Relaxed structures from a DFT study of CHCCH adsorbed on Ni/Si-terminated NiSi(111) precovered with 10.4 Si per nm²

They can include metastable forms and reference structures, such as a clean host or a free molecule. Learned potentials proposed many of the starting structures, and made any amorphous part.

A slab (C3H2Ni42Si60), relaxed in rev-vdW-DF2 with the first 51 atoms held:
107
Lattice="12.2077 0 0 -3.6401 9.4845 0 0 0 25" pbc="T T F"
Si 10.925 0.632 6
Si 5.643 3.794 6
Si 0.36 6.955 6
Ni 10.224 2.833 6.214
Ni 4.942 5.995 6.214
Ni -0.341 9.156 6.214
Si 5.426 0.475 6.349
Si 0.144 3.637 6.349
Si 7.069 6.798 6.349
Si 1.746 1.488 6.425
Si 8.671 4.65 6.425
Si 3.389 7.811 6.425
Ni 3.874 2.291 6.56
Ni -1.409 5.453 6.56
Ni 5.516 8.614 6.56
Si 8.455 1.331 6.774
Si 3.172 4.492 6.774
Si -2.11 7.654 6.774
Ni 6.365 2.25 7.511
Ni 1.083 5.412 7.511
Ni 8.008 8.573 7.511
Ni -0.119 1.743 7.78
Ni 6.806 4.905 7.78
Ni 1.523 8.066 7.78
Si 9.998 2.662 8.517
Si 4.716 5.824 8.517
Si -0.567 8.985 8.517
Ni 2.372 1.702 8.731
Ni 9.297 4.863 8.731
Ni 4.015 8.025 8.731
Si 6.102 0.357 8.942
Si 4.499 2.505 8.866
Si 0.82 3.518 8.942
Si -0.783 5.667 8.866
Si 7.745 6.68 8.942
Si 6.142 8.828 8.866
Ni 8.229 1.16 9.077
Ni 2.947 4.321 9.077
Ni -2.336 7.483 9.077
Si 0.603 0.2 9.291
Si 7.528 3.361 9.291
Si 2.246 6.522 9.291
Ni 10.721 1.119 10.028
Ni 5.438 4.28 10.028
Ni 0.156 7.441 10.028
Ni 4.236 0.612 10.296
Ni -1.046 3.773 10.296
Ni 5.879 6.934 10.296
Si 2.147 1.531 11.033
Si 9.072 4.692 11.033
Si 3.789 7.854 11.033
Ni 6.7 0.575 11.247
Si 8.841 1.354 11.347
Ni 1.41 3.73 11.297
Ni 8.336 6.895 11.268
Si 3.578 4.49 11.437
Si -0.143 5.558 11.404
Si -1.721 7.676 11.373
Si 5.175 2.381 11.509
Si 6.824 8.704 11.486
Ni 7.295 3.187 11.634
Ni 2.013 6.292 11.571
Ni -3.257 9.476 11.559
Si -0.335 2.226 11.798
Si 6.588 5.407 11.83
Si 1.34 8.542 11.76
Ni 9.718 3.121 12.534
Ni 4.474 6.302 12.575
Ni -0.798 9.392 12.576
Ni -2.013 5.841 12.758
Ni 4.961 8.951 12.771
Ni 3.315 2.585 12.869
Si 6.608 0.289 13.624
Si 1.271 3.352 13.678
Ni 0.475 5.573 13.659
Si 8.222 6.7 13.684
Si 0.944 0.364 13.777
Si 2.561 6.6 13.838
Si 9.386 1.241 13.937
Ni 5.746 2.531 13.902
Ni 7.382 8.919 13.936
Ni -0.661 2.017 14.037
Si 7.874 3.492 14.014
Ni 1.103 8.317 13.983
Si 4.23 4.333 14.123
Ni 6.329 5.264 14.091
Si -0.947 7.363 14.107
Si -1.394 4.246 14.255
Si 3.94 0.984 14.431
Si 5.43 7.433 14.427
Si 6.397 1.492 15.83
Si 2.438 8.663 15.802
Si 2.038 0.717 15.867
Si 0.665 5.159 15.917
Si 3.079 5.474 15.886
Si 8.316 8.112 15.912
Si 0.524 2.61 15.989
Si 9.193 4.167 15.984
Si 7.494 5.843 15.987
C -1.171 7.377 16.018
Si 10.918 0.862 16.058
Si 8.737 1.869 16.199
Si 4.33 7.393 16.61
C -2.065 8.433 16.591
C -0.495 6.431 16.749
H -2.107 8.409 17.697
H -0.625 6.416 17.843

A slab (C3H2Ni42Si60), relaxed in rev-vdW-DF2 with the first 51 atoms held:
107
Lattice="12.2077 0 0 -3.6401 9.4845 0 0 0 25" pbc="T T F"
Si 10.925 0.632 6
Si 5.643 3.794 6
Si 0.36 6.955 6
Ni 10.224 2.833 6.214
Ni 4.942 5.995 6.214
Ni -0.341 9.156 6.214
Si 5.426 0.475 6.349
Si 0.144 3.637 6.349
Si 7.069 6.798 6.349
Si 1.746 1.488 6.425
Si 8.671 4.65 6.425
Si 3.389 7.811 6.425
Ni 3.874 2.291 6.56
Ni -1.409 5.453 6.56
Ni 5.516 8.614 6.56
Si 8.455 1.331 6.774
Si 3.172 4.492 6.774
Si -2.11 7.654 6.774
Ni 6.365 2.25 7.511
Ni 1.083 5.412 7.511
Ni 8.008 8.573 7.511
Ni -0.119 1.743 7.78
Ni 6.806 4.905 7.78
Ni 1.523 8.066 7.78
Si 9.998 2.662 8.517
Si 4.716 5.824 8.517
Si -0.567 8.985 8.517
Ni 2.372 1.702 8.731
Ni 9.297 4.863 8.731
Ni 4.015 8.025 8.731
Si 6.102 0.357 8.942
Si 4.499 2.505 8.866
Si 0.82 3.518 8.942
Si -0.783 5.667 8.866
Si 7.745 6.68 8.942
Si 6.142 8.828 8.866
Ni 8.229 1.16 9.077
Ni 2.947 4.321 9.077
Ni -2.336 7.483 9.077
Si 0.603 0.2 9.291
Si 7.528 3.361 9.291
Si 2.246 6.522 9.291
Ni 10.721 1.119 10.028
Ni 5.438 4.28 10.028
Ni 0.156 7.441 10.028
Ni 4.236 0.612 10.296
Ni -1.046 3.773 10.296
Ni 5.879 6.934 10.296
Si 2.147 1.531 11.033
Si 9.072 4.692 11.033
Si 3.789 7.854 11.033
Ni 6.707 0.579 11.278
Ni 1.397 3.722 11.306
Ni 8.357 6.893 11.26
Si 8.852 1.377 11.351
Si 5.192 2.401 11.438
Si 3.555 4.505 11.396
Si -1.702 7.67 11.418
Si -0.145 5.54 11.488
Si 6.81 8.695 11.461
Ni 7.32 3.194 11.636
Ni 1.999 6.313 11.603
Ni -3.274 9.47 11.567
Si -0.339 2.222 11.81
Si 6.604 5.405 11.783
Si 1.307 8.538 11.761
Ni 4.468 6.277 12.546
Ni 9.762 3.138 12.57
Ni -0.796 9.445 12.58
Ni 3.318 2.6 12.781
Ni 4.943 8.954 12.75
Ni -2.005 5.842 12.856
Si 6.575 0.236 13.599
Si 1.326 3.321 13.705
Si 8.16 6.664 13.671
Si 0.874 0.237 13.772
Ni 5.886 2.453 13.762
Ni 0.417 5.574 13.824
Si 9.374 1.251 13.944
Si 2.575 6.481 13.891
Ni 7.24 8.876 13.878
Si 4.318 4.231 14.007
Ni 6.366 5.149 14.001
Ni 1.135 8.239 13.993
Ni -0.607 1.944 14.092
Si 7.99 3.489 14.1
Si -0.95 7.465 14.118
Si 4.017 1.037 14.247
Si -1.411 4.207 14.387
Si 5.442 7.353 14.353
Si 2.593 8.526 15.728
Si 6.312 1.5 15.847
Si 3.305 5.285 15.848
Si -2.009 8.738 15.807
Si 1.033 4.567 15.865
Si 7.41 5.66 15.947
Si 7.972 8.009 15.915
Si 0.749 2.192 15.969
Si 10.838 0.834 16.112
C 3.589 1.306 16.074
Si 8.645 1.936 16.183
Si 9.267 4.196 16.21
C 2.214 0.98 16.566
Si 4.474 7.266 16.57
C 4.682 1.631 16.828
H 2.166 0.951 17.672
H 4.636 1.733 17.921
